Crystal record: Sc4Co5RhSn4 (Pm)

Sc4Co5RhSn4 was derived from Sc2Rh3Sn2 (R3m; itself a constructed crystal) by replacing 83.3% of the Rh by Co in an ordered pattern.

We optimised the atoms and lattice with plane-wave r2SCAN, keeping the symmetry. For comparison we relaxed it with the hybrid HSE06 and PBEsol.

Computing times, on virtual CPUs of a shared AMD EPYC server
Method | k-points | One run
r2SCAN | 7×5×5 | 2.5 min on 2 CPUs
PBEsol | 7×5×5 | 2.6 min on 1 CPU
r2SCAN (second run) | 7×5×5 | 2.2 min on 2 CPUs
HSE06 | 7×5×5 | 2.8 min on 12 CPUs
One run is the wall time to compute the 14-atom cell from scratch, at fixed geometry with those k-points, plus any analysis of its bands, orbitals and charges, which differs between methods.

The properties listed below are for a state with no moment on Co. HSE06 tends to make a metal's bands too wide and its moments too large, so a GGA is often nearer to measurement. The density of states is a broadened average over interpolated bands, and can be 20% or more from the value at the Fermi level itself.

The crystal is monoclinic (Pm). Its primitive cell in extended XYZ format, in Å:
14
Lattice="3.7727 -2.1782 0 -1.2582 -2.1792 -7.0469 3.775 6.5385 -0.0004" pbc="T T T"
Sc -1.245 -2.156 -7.028
Sc 2.503 -0.02 -7.01
Sc 1.266 -2.164 -3.74
Sc 1.249 2.163 -3.75
Co 2.519 4.364 -4.381
Co 2.512 -0.005 -4.388
Co 5.034 4.364 -1.066
Co 1.256 2.175 -1.07
Co 0 0 -2.697
Rh 3.774 2.18 -2.701
Sn 2.539 4.397 -1.724
Sn 2.496 -0.034 -1.764
Sn -0.001 -0.002 -5.393
Sn 3.774 2.18 -5.446

Formation energy (eV/atom): r2SCAN gives −0.460, HSE06 gives −0.408, PBEsol gives −0.563
Volume per atom (Å³): r2SCAN gives 16.56, HSE06 gives 16.38, PBEsol gives 16.24
Density of states within 0.4 eV of E_F (states/eV per atom): r2SCAN gives 0.65, HSE06 gives 0.40, PBEsol gives 0.72

It has no band gap in r2SCAN, and the states at the Fermi level are mainly Co d and Sc d. It has none in HSE06 either.

At 0 K, the machine-learned potential PET-OMat-S finds no imaginary vibration in a supercell of 28 atoms. Its r2SCAN energy of mixing from Sc2Rh3Sn2 and Sc2Co3Sn2 in the R3m structure is +7 meV/atom.